Relaxed structures from a DFT study of Mg on Ga's site at the As core of the perfect 60° dislocation in GaAs (F-43m)

They can include metastable forms and reference structures, such as a clean host or a free molecule. Learned potentials proposed many of the starting structures, and made any amorphous part.

The defect in the dipole's cell (As288Ga287Mg, charge +1), relaxed in r2SCAN:
576
Lattice="18.9511 -19.7375 -0.8986 22.6495 19.7375 0.508 0 0 16.0337" pbc="T T T"
As 24.824 -0.433 -0.214
As 23.018 -3.708 0.024
Ga 18.343 -2.881 0.009
Ga 25.323 -2.868 0.026
Ga 23.183 -6.171 0.148
As 16.106 -3.756 0.094
Ga 11.61 -3.044 0.076
As 20.645 -16.861 0.204
Ga 23.019 -16.019 0.207
As 23.189 -13.554 0.236
As 25.607 -10.267 0.238
Ga 20.931 -9.453 0.221
As 20.877 -6.993 0.164
As 27.958 -6.909 0.216
Ga 16.277 -6.197 0.211
As 30.34 -3.43 0.195
Ga 16.127 -16.045 0.259
As 16.281 -13.593 0.316
Ga 25.55 -12.755 0.262
Ga 18.583 -12.746 0.259
As 18.628 -10.291 0.26
Ga 27.95 -9.424 0.284
Ga 30.302 -5.984 0.28
Ga 14.081 -9.514 0.375
As 14.033 -7.095 0.375
As 11.79 -10.301 0.498
Ga 32.881 -2.737 0.494
Ga 9.487 -6.354 0.587
As 7.172 -7.041 0.699
As 9.463 -3.944 0.683
As 40.433 -0.44 0.657
As 33.509 -0.318 0.734
Ga 35.919 0.441 0.688
As 36.464 2.863 0.83
Ga 5.171 -2.856 0.862
Ga 34.446 7.03 0.95
As 5.759 -0.433 1.049
Ga 1.201 0.442 1.044
Ga 32.139 3.963 1.001
Ga 8.192 0.403 1.111
As 8.838 2.799 1.14
As 29.903 3.105 1.14
As 32.132 6.351 1.051
Ga 29.821 10.282 1.148
Ga 27.565 7.074 1.234
As 27.528 9.496 1.246
Ga 11.373 3.577 1.324
As 11.304 6.085 1.298
Ga 13.662 6.954 1.348
As 13.661 9.467 1.288
Ga 22.975 10.278 1.347
Ga 25.331 13.585 1.33
Ga 25.447 3.743 1.415
As 18.406 6.155 1.418
As 25.316 6.188 1.352
Ga 20.713 6.982 1.408
As 20.67 9.444 1.377
Ga 16.009 10.284 1.356
As 23.028 12.736 1.373
As 16.068 12.769 1.357
Ga 18.429 13.56 1.395
As 25.505 16.041 1.408
As 16.243 2.837 1.48
As 23.212 2.861 1.513
Ga 18.551 3.687 1.504
As 18.626 16.023 1.454
Ga 21 16.862 1.459
As 14.491 -0.6 1.72
Ga 16.686 0.384 1.72
Ga 23.624 0.423 1.748
As 21.369 -0.438 1.776
As 28.273 -0.357 1.784
As 19.523 -3.718 2.033
Ga 21.798 -2.879 1.999
As 26.605 -3.652 2.074
Ga 14.946 -2.964 2.105
Ga 28.951 -2.768 2.128
Ga 30.27 0.901 2.068
As 17.206 -16.89 2.25
Ga 19.538 -16.024 2.216
Ga 22.04 -12.733 2.24
As 22.096 -10.268 2.228
Ga 24.424 -9.45 2.232
As 17.424 -7.015 2.22
As 24.391 -6.975 2.168
Ga 19.702 -6.172 2.159
Ga 26.716 -6.131 2.197
As 12.695 -3.771 2.214
As 19.713 -13.567 2.256
Ga 15.186 -12.746 2.334
As 29.114 -10.287 2.316
Ga 17.488 -9.462 2.266
As 31.479 -6.876 2.316
Ga 12.846 -6.21 2.334
As 15.21 -10.314 2.361
Ga 10.639 -9.516 2.515
Ga 33.858 -6.117 2.457
As 34.019 -3.634 2.505
As 10.61 -7.11 2.569
Ga 36.456 -2.863 2.565
Ga 6.082 -6.209 2.733
As 36.978 -0.434 2.68
Ga 39.36 0.415 2.67
As 6.179 -3.773 2.83
Ga 8.479 -3.078 2.769
Ga 32.574 0.727 2.78
Ga 35.465 3.783 2.853
As 35.543 6.205 2.932
As 2.298 -0.418 3.03
As 33.174 3.082 2.974
As 9.115 -0.721 3.076
Ga 4.681 0.438 3.061
As 5.21 2.868 3.102
Ga 7.651 3.635 3.149
Ga 30.998 7.114 3.077
As 30.967 9.518 3.13
Ga 28.762 3.902 3.161
As 7.76 6.125 3.174
As 28.72 6.31 3.22
As 12.684 2.72 3.348
Ga 10.128 6.936 3.277
As 24.117 9.456 3.342
Ga 12.49 10.334 3.273
Ga 26.398 10.304 3.267
As 26.433 12.742 3.313
As 26.599 2.915 3.425
Ga 15.001 3.652 3.449
As 14.884 6.136 3.372
As 21.885 6.161 3.417
Ga 17.213 6.974 3.408
Ga 24.163 7.007 3.36
As 17.183 9.45 3.368
Ga 19.513 10.266 3.381
As 19.575 12.731 3.396
Ga 21.904 13.563 3.388
Ga 24.437 16.889 3.429
As 19.765 2.86 3.535
Ga 22.039 3.706 3.5
As 22.103 16.021 3.451
Ga 13.227 0.251 3.571
Ga 20.171 0.415 3.744
Ga 27.044 0.5 3.735
As 17.914 -0.44 3.763
As 24.823 -0.429 3.796
As 23.018 -3.706 4.031
Ga 18.334 -2.877 4.01
Ga 25.323 -2.865 4.034
As 16.101 -3.773 4.114
As 20.651 -16.863 4.209
Ga 23.027 -16.026 4.211
As 23.191 -13.56 4.243
As 25.609 -10.273 4.248
Ga 20.93 -9.451 4.227
As 20.877 -6.991 4.17
As 27.958 -6.909 4.228
Ga 16.27 -6.208 4.227
Ga 23.183 -6.168 4.155
As 30.339 -3.43 4.203
Ga 16.126 -16.046 4.265
As 16.282 -13.595 4.32
Ga 25.552 -12.764 4.272
Ga 18.581 -12.743 4.264
As 18.628 -10.287 4.265
Ga 27.95 -9.424 4.3
As 13.997 -7.036 4.328
Ga 30.302 -5.985 4.289
Ga 11.665 -3.033 4.329
Ga 14.062 -9.468 4.354
As 11.182 -0.658 4.417
As 11.783 -10.285 4.497
Ga 32.879 -2.738 4.501
Ga 9.472 -6.364 4.607
As 7.164 -7.05 4.716
As 9.487 -3.978 4.727
As 40.445 -0.442 4.66
As 33.506 -0.319 4.74
Ga 35.915 0.442 4.693
As 36.464 2.863 4.836
Ga 5.185 -2.859 4.865
Ga 1.22 0.438 5.042
Ga 32.14 3.969 5.008
Ga 34.445 7.044 4.953
As 5.75 -0.445 5.065
Ga 8.18 0.345 5.073
As 29.905 3.109 5.147
As 32.133 6.358 5.057
As 8.839 2.756 5.154
Ga 27.563 7.072 5.242
Ga 29.816 10.277 5.158
Ga 11.373 3.467 5.307
As 11.319 6.015 5.283
As 13.66 9.453 5.295
As 27.525 9.493 5.256
Ga 25.337 13.586 5.335
Ga 25.445 3.743 5.423
As 18.408 6.156 5.427
As 25.315 6.187 5.36
Ga 13.657 6.933 5.352
Ga 20.714 6.984 5.416
As 20.673 9.445 5.385
Ga 16.006 10.276 5.363
Ga 22.977 10.28 5.354
As 23.034 12.737 5.38
As 16.067 12.763 5.365
Ga 18.428 13.557 5.403
As 25.517 16.039 5.412
As 16.258 2.841 5.498
As 23.209 2.861 5.521
Ga 18.561 3.691 5.516
As 18.627 16.02 5.461
Ga 21.002 16.861 5.465
As 14.461 -0.529 5.684
Ga 16.695 0.397 5.722
As 21.366 -0.439 5.787
As 28.276 -0.354 5.79
Ga 23.622 0.424 5.759
As 19.519 -3.717 6.035
Ga 21.796 -2.88 6.004
As 26.607 -3.649 6.08
Ga 14.943 -2.934 6.098
Ga 28.952 -2.766 6.136
Ga 30.273 0.905 6.076
Ga 19.537 -16.024 6.217
Ga 22.038 -12.731 6.243
As 22.095 -10.267 6.232
Ga 24.423 -9.449 6.237
As 17.423 -7.021 6.229
As 24.391 -6.974 6.174
Ga 19.7 -6.172 6.164
Ga 26.715 -6.126 6.203
As 17.205 -16.893 6.253
As 19.712 -13.567 6.259
Ga 15.183 -12.737 6.328
As 15.201 -10.301 6.339
As 29.119 -10.316 6.317
Ga 17.487 -9.467 6.273
As 31.477 -6.884 6.323
As 12.76 -3.876 6.323
Ga 12.876 -6.288 6.373
Ga 10.639 -9.527 6.528
Ga 33.855 -6.122 6.464
As 34.016 -3.638 6.511
As 10.614 -7.126 6.581
Ga 36.452 -2.865 6.569
Ga 6.076 -6.212 6.746
As 36.973 -0.435 6.683
Ga 39.354 0.414 6.666
As 6.17 -3.778 6.846
Ga 8.47 -3.089 6.784
Ga 32.576 0.729 6.788
Ga 35.465 3.786 6.858
As 35.541 6.209 6.934
As 2.293 -0.419 7.043
As 33.175 3.084 6.98
As 9.08 -0.727 7.135
Ga 4.678 0.433 7.066
As 5.21 2.862 7.112
Ga 30.997 7.11 7.085
As 30.966 9.512 7.139
Ga 7.655 3.615 7.156
Ga 28.762 3.901 7.169
As 7.763 6.107 7.182
As 28.719 6.308 7.228
Ga 10.141 6.89 7.267
Ga 12.488 10.323 7.278
Ga 26.395 10.301 7.277
As 26.428 12.738 7.324
As 12.672 2.712 7.367
As 26.598 2.913 7.433
As 14.88 6.126 7.381
As 21.883 6.159 7.425
Ga 17.209 6.968 7.418
Ga 24.162 7.005 7.369
As 17.181 9.445 7.376
As 24.114 9.454 7.351
Ga 19.511 10.263 7.389
As 19.575 12.728 7.403
Ga 21.904 13.561 7.394
Ga 24.442 16.887 7.432
As 19.766 2.858 7.547
Ga 14.997 3.641 7.462
Ga 22.041 3.703 7.511
As 22.106 16.019 7.457
Ga 13.167 0.258 7.565
Ga 27.047 0.499 7.742
As 17.898 -0.446 7.772
As 24.828 -0.431 7.802
Ga 20.161 0.413 7.753
As 23.021 -3.708 8.035
Ga 18.345 -2.882 8.022
Ga 25.325 -2.866 8.04
As 16.107 -3.756 8.113
As 20.643 -16.861 8.213
Ga 23.017 -16.017 8.21
As 23.187 -13.553 8.246
Ga 20.93 -9.454 8.233
As 20.878 -6.994 8.174
As 27.958 -6.911 8.229
Ga 16.275 -6.202 8.233
Ga 23.183 -6.171 8.16
As 30.34 -3.43 8.211
Ga 16.126 -16.045 8.267
As 16.28 -13.593 8.318
Ga 25.549 -12.76 8.271
Ga 18.582 -12.75 8.27
As 18.629 -10.295 8.269
As 25.607 -10.27 8.25
Ga 27.951 -9.427 8.294
As 14.03 -7.101 8.347
Ga 30.301 -5.986 8.294
Ga 14.08 -9.519 8.366
Ga 11.657 -3.068 8.352
As 11.788 -10.301 8.505
Ga 32.88 -2.737 8.509
As 11.162 -0.699 8.46
Ga 9.473 -6.387 8.618
As 7.161 -7.061 8.724
As 9.476 -4.001 8.741
As 40.422 -0.442 8.662
As 33.509 -0.318 8.747
Ga 35.92 0.442 8.7
As 36.464 2.864 8.842
Ga 5.171 -2.863 8.875
Ga 1.184 0.444 9.034
Ga 32.14 3.962 9.016
Ga 34.445 7.031 8.962
As 5.72 -0.447 9.092
Ga 8.154 0.332 9.123
As 32.132 6.35 9.065
As 8.825 2.742 9.181
As 29.904 3.102 9.154
Ga 29.813 10.267 9.166
Ga 11.358 3.444 9.33
As 11.316 6 9.298
Ga 27.562 7.068 9.25
As 13.657 9.446 9.303
As 27.521 9.488 9.264
Ga 25.33 13.581 9.344
Ga 25.445 3.741 9.432
As 18.403 6.149 9.436
As 25.313 6.185 9.368
Ga 13.652 6.925 9.361
Ga 20.71 6.979 9.425
As 20.668 9.44 9.393
Ga 16.003 10.271 9.371
Ga 22.973 10.276 9.362
As 23.027 12.733 9.389
As 16.064 12.759 9.372
Ga 18.424 13.554 9.409
As 25.505 16.034 9.423
As 16.25 2.83 9.511
As 23.211 2.86 9.53
Ga 18.556 3.683 9.528
As 18.62 16.018 9.466
Ga 20.992 16.859 9.466
As 14.418 -0.54 9.693
Ga 16.673 0.38 9.734
As 21.375 -0.442 9.787
As 28.274 -0.358 9.799
Ga 23.628 0.423 9.763
As 19.534 -3.722 10.041
Ga 21.807 -2.883 10.011
As 26.606 -3.653 10.088
Ga 14.958 -2.94 10.112
Ga 28.951 -2.769 10.144
Ga 30.273 0.899 10.084
Ga 19.536 -16.026 10.227
As 22.093 -10.268 10.241
Ga 24.422 -9.45 10.243
As 17.434 -7.03 10.227
As 24.39 -6.975 10.181
Ga 19.709 -6.177 10.171
Ga 26.716 -6.132 10.209
As 17.202 -16.888 10.262
As 19.711 -13.569 10.269
Ga 15.189 -12.758 10.34
Ga 22.037 -12.732 10.252
As 29.114 -10.298 10.316
Ga 17.492 -9.476 10.277
As 31.477 -6.88 10.329
As 12.796 -3.954 10.29
As 15.214 -10.33 10.354
Ga 12.89 -6.36 10.369
Ga 10.639 -9.551 10.536
Ga 33.856 -6.119 10.471
As 34.018 -3.635 10.52
As 10.614 -7.152 10.59
Ga 36.455 -2.863 10.579
As 36.976 -0.433 10.694
Ga 39.358 0.417 10.681
Ga 6.069 -6.228 10.752
Ga 8.458 -3.134 10.795
Ga 32.577 0.726 10.795
As 6.153 -3.792 10.854
Ga 35.465 3.781 10.868
As 35.542 6.202 10.945
As 2.234 -0.417 11.036
Ga 4.583 0.457 11.038
As 33.174 3.081 10.989
As 5.188 2.871 11.111
Ga 30.995 7.098 11.093
As 30.963 9.499 11.146
As 9.008 -0.761 11.223
Ga 7.634 3.635 11.161
Ga 28.761 3.893 11.177
As 7.753 6.123 11.183
As 28.716 6.3 11.236
Ga 10.127 6.92 11.257
Ga 12.488 10.329 11.282
Ga 26.391 10.294 11.284
As 26.42 12.732 11.331
As 12.659 2.708 11.414
As 26.597 2.909 11.441
As 14.875 6.122 11.391
As 21.881 6.158 11.433
Ga 17.207 6.964 11.428
Ga 24.16 7.001 11.376
As 17.177 9.442 11.384
As 24.11 9.45 11.359
Ga 19.507 10.26 11.397
As 19.568 12.725 11.41
Ga 21.895 13.558 11.401
Ga 24.412 16.884 11.43
Ga 15 3.637 11.482
Ga 22.039 3.703 11.52
As 22.085 16.016 11.461
As 19.765 2.857 11.557
Ga 13.329 0.308 11.695
Ga 20.177 0.412 11.75
As 17.923 -0.45 11.763
As 24.825 -0.434 11.811
Ga 27.045 0.495 11.751
As 23.02 -3.709 12.047
Ga 18.362 -2.885 12.025
Ga 25.325 -2.869 12.05
As 16.137 -3.784 12.102
As 20.642 -16.861 12.226
Ga 23.015 -16.019 12.223
Ga 20.93 -9.455 12.244
As 20.878 -6.995 12.187
As 27.958 -6.911 12.239
Ga 16.29 -6.225 12.233
Ga 23.184 -6.172 12.171
As 30.339 -3.431 12.219
Ga 16.127 -16.046 12.283
As 16.28 -13.594 12.338
As 23.187 -13.554 12.258
Ga 25.548 -12.754 12.28
Ga 18.582 -12.748 12.282
As 18.628 -10.293 12.282
As 25.606 -10.266 12.26
Ga 27.95 -9.426 12.304
Ga 30.302 -5.985 12.303
Ga 11.698 -3.322 12.337
As 11.265 -0.928 12.342
Ga 14.088 -9.543 12.374
As 14.046 -7.131 12.352
As 11.789 -10.307 12.518
Ga 32.88 -2.738 12.518
Ga 9.461 -6.436 12.627
As 7.146 -7.084 12.731
As 40.429 -0.439 12.68
Ga 35.919 0.441 12.711
As 9.451 -4.052 12.751
As 33.508 -0.319 12.757
Ga 5.131 -2.864 12.861
As 36.464 2.863 12.853
As 5.602 -0.426 13.044
Ga 32.139 3.96 13.026
Ga 34.445 7.025 12.973
Ga 1.196 0.443 13.065
Ga 7.956 0.384 13.087
As 32.131 6.348 13.075
As 8.789 2.752 13.173
As 29.904 3.102 13.164
Ga 29.806 10.247 13.173
Ga 11.341 3.533 13.346
As 11.296 6.055 13.284
Ga 27.558 7.059 13.258
As 13.657 9.459 13.309
As 27.514 9.477 13.272
Ga 25.321 13.579 13.348
Ga 25.443 3.736 13.439
As 18.405 6.152 13.445
As 25.309 6.179 13.377
Ga 13.652 6.942 13.367
Ga 20.711 6.98 13.433
As 20.667 9.441 13.401
Ga 16.005 10.278 13.379
Ga 22.971 10.274 13.37
As 23.02 12.732 13.395
As 16.065 12.764 13.38
Ga 18.426 13.557 13.419
As 25.475 16.035 13.42
As 16.247 2.83 13.528
As 23.209 2.856 13.538
Ga 18.551 3.686 13.537
As 18.623 16.021 13.478
Ga 20.996 16.862 13.482
As 14.487 -0.548 13.738
Ga 16.709 0.372 13.721
As 21.367 -0.442 13.799
As 28.274 -0.358 13.809
Ga 23.622 0.419 13.773
Ga 21.801 -2.883 14.023
As 19.526 -3.72 14.059
As 26.606 -3.653 14.098
Ga 14.995 -2.938 14.072
Ga 30.272 0.899 14.094
Ga 19.536 -16.024 14.241
As 17.43 -7.025 14.247
As 24.39 -6.974 14.193
Ga 19.706 -6.174 14.183
Ga 26.716 -6.131 14.22
Ga 28.951 -2.769 14.153
As 17.204 -16.89 14.275
As 19.711 -13.567 14.28
Ga 22.038 -12.732 14.264
As 22.095 -10.268 14.252
As 29.115 -10.296 14.332
Ga 17.49 -9.472 14.292
Ga 24.423 -9.449 14.255
As 31.478 -6.878 14.339
As 12.868 -4.023 14.299
Ga 15.187 -12.748 14.359
As 15.208 -10.316 14.383
Ga 12.915 -6.416 14.386
Ga 10.637 -9.553 14.55
Ga 33.857 -6.118 14.481
As 34.018 -3.635 14.529
As 10.622 -7.154 14.601
Ga 36.455 -2.863 14.59
As 36.975 -0.434 14.705
Ga 39.357 0.416 14.695
Ga 6.043 -6.255 14.754
As 6.069 -3.825 14.844
Ga 8.349 -3.175 14.765
Ga 32.576 0.726 14.806
As 11.107 -0.79 14.869
Ga 35.466 3.781 14.879
As 33.175 3.081 14.999
As 35.543 6.202 14.957
As 8.741 -0.762 15.061
As 2.271 -0.416 15.067
Ga 4.64 0.451 15.101
As 5.194 2.875 15.129
Ga 30.994 7.099 15.104
Ga 7.631 3.643 15.164
Ga 28.76 3.895 15.187
As 7.754 6.13 15.195
As 28.716 6.302 15.246
As 30.962 9.5 15.157
Ga 10.129 6.921 15.279
Ga 12.489 10.332 15.294
Ga 26.383 10.283 15.293
As 26.4 12.717 15.338
As 12.605 2.883 15.386
As 14.89 6.164 15.397
As 21.88 6.155 15.442
Ga 17.219 6.988 15.435
Ga 24.158 6.997 15.385
As 24.104 9.444 15.368
As 17.187 9.46 15.393
Ga 19.515 10.27 15.406
As 19.575 12.734 15.421
Ga 21.903 13.564 15.412
As 26.596 2.91 15.45
Ga 14.971 3.688 15.474
Ga 22.039 3.701 15.527
As 22.098 16.021 15.476
Ga 24.43 16.888 15.454
As 19.765 2.855 15.563
Mg 13.245 0.441 15.739
As 17.908 -0.446 15.787
Ga 20.166 0.41 15.765
Ga 27.044 0.496 15.76
